Relaxed structures: Pm-3m PrMg(111) on Fm-3m Al(111)

1 cell of PrMg(111) on 4 of Al(111), with [01-1] along [10-1]; the film is strained by +1.8% and +1.8% in the plane and −0.6% along its normal. The learned potential PET-MAD placed the film on the substrate, for up to three pairs of terminations. DFT then relaxed up to 6 Å on each side of the interface, with the rest of the substrate held and the rest of the film rigid, and the same atoms of each slab alone.

The interface (24 Al, 6 Mg and 6 Pr atoms), relaxed in r2SCAN+rVV10:
36
Lattice="5.6254 0 0 -2.8127 4.8717 0 0 0 40.32" pbc="T T F"
Al 1.405 0.803 7.271
Al 4.217 0.803 7.271
Al -0.002 3.239 7.271
Al 2.811 3.239 7.271
Al 0.002 1.62 9.589
Al 2.814 1.62 9.589
Al -1.405 4.056 9.589
Al 1.408 4.056 9.589
Al 0 0 11.886
Al 2.813 0 11.886
Al -1.406 2.436 11.886
Al 1.406 2.436 11.886
Al 1.406 0.812 14.182
Al 4.219 0.812 14.182
Al 0 3.248 14.182
Al 2.813 3.248 14.182
Al -0.017 1.637 16.463
Al 2.799 1.61 16.512
Al -1.4 4.082 16.509
Al 1.379 4.078 16.493
Al -0.017 0.03 18.738
Al -1.412 2.447 18.728
Al 1.378 2.447 18.739
Al 2.78 0.03 19.801
Mg 2.808 3.26 21.041
Pr -0.016 1.643 21.521
Mg 2.796 0.024 22.875
Pr 2.797 3.277 24.249
Mg -0.015 1.654 25.119
Pr 2.801 0.029 26.35
Mg 2.801 3.277 27.471
Pr -0.012 1.649 28.599
Mg 2.804 0.027 29.799
Pr 2.807 3.274 30.939
Mg -0.002 1.648 31.955
Pr 2.815 0.022 33.035

The strained slab of Pm-3m PrMg(111) alone (6 Mg and 6 Pr atoms), relaxed in r2SCAN+rVV10:
12
Lattice="5.6254 0 0 -2.8127 4.8717 0 0 0 25.6" pbc="T T F"
Mg 2.798 3.288 6.787
Pr -0.007 1.661 7.815
Mg 2.805 0.038 8.575
Pr 2.807 3.286 9.932
Mg -0.01 1.667 11.085
Pr 2.802 0.045 12.148
Mg 2.802 3.293 13.269
Pr -0.011 1.665 14.397
Mg 2.805 0.043 15.597
Pr 2.807 3.291 16.737
Mg -0.001 1.664 17.753
Pr 2.816 0.038 18.833

The interface (24 Al, 6 Mg and 6 Pr atoms), relaxed in r2SCAN+rVV10:
36
Lattice="5.6254 0 0 -2.8127 4.8717 0 0 0 40.32" pbc="T T F"
Al 1.405 0.803 7.396
Al 4.217 0.803 7.396
Al -0.002 3.239 7.396
Al 2.811 3.239 7.396
Al 0.002 1.62 9.714
Al 2.814 1.62 9.714
Al -1.405 4.056 9.714
Al 1.408 4.056 9.714
Al 0 0 12.011
Al 2.813 0 12.011
Al -1.406 2.436 12.011
Al 1.406 2.436 12.011
Al 1.406 0.812 14.307
Al 4.219 0.812 14.307
Al 0 3.248 14.307
Al 2.813 3.248 14.307
Al 2.809 1.684 16.559
Al -1.461 4.032 16.558
Al 1.438 4.041 16.572
Al -0.005 1.626 16.905
Al 2.779 0.016 18.538
Al 4.198 2.446 19.346
Al 5.601 0.017 19.352
Al 1.379 2.446 19.353
Pr 2.8 0.007 21.295
Mg 2.789 3.263 21.858
Pr -0.034 1.647 22.837
Mg 2.793 0.014 24.387
Pr 2.783 3.268 25.162
Mg -0.03 1.645 26.417
Pr 2.783 0.021 27.539
Mg 2.785 3.268 28.664
Pr -0.028 1.64 29.784
Mg 2.793 0.014 31.127
Pr 2.795 3.261 32.015
Mg -0.018 1.641 32.93

The strained slab of Pm-3m PrMg(111) alone (6 Mg and 6 Pr atoms), relaxed in r2SCAN+rVV10:
12
Lattice="5.6254 0 0 -2.8127 4.8717 0 0 0 25.6" pbc="T T F"
Pr 2.802 0.025 6.842
Mg 2.811 3.266 7.844
Pr -0.016 1.655 8.958
Mg 2.794 0.038 10.106
Pr 2.806 3.282 11.194
Mg -0.007 1.661 12.328
Pr 2.806 0.037 13.45
Mg 2.808 3.284 14.575
Pr -0.005 1.656 15.695
Mg 2.817 0.03 17.038
Pr 2.818 3.277 17.926
Mg 0.005 1.657 18.841
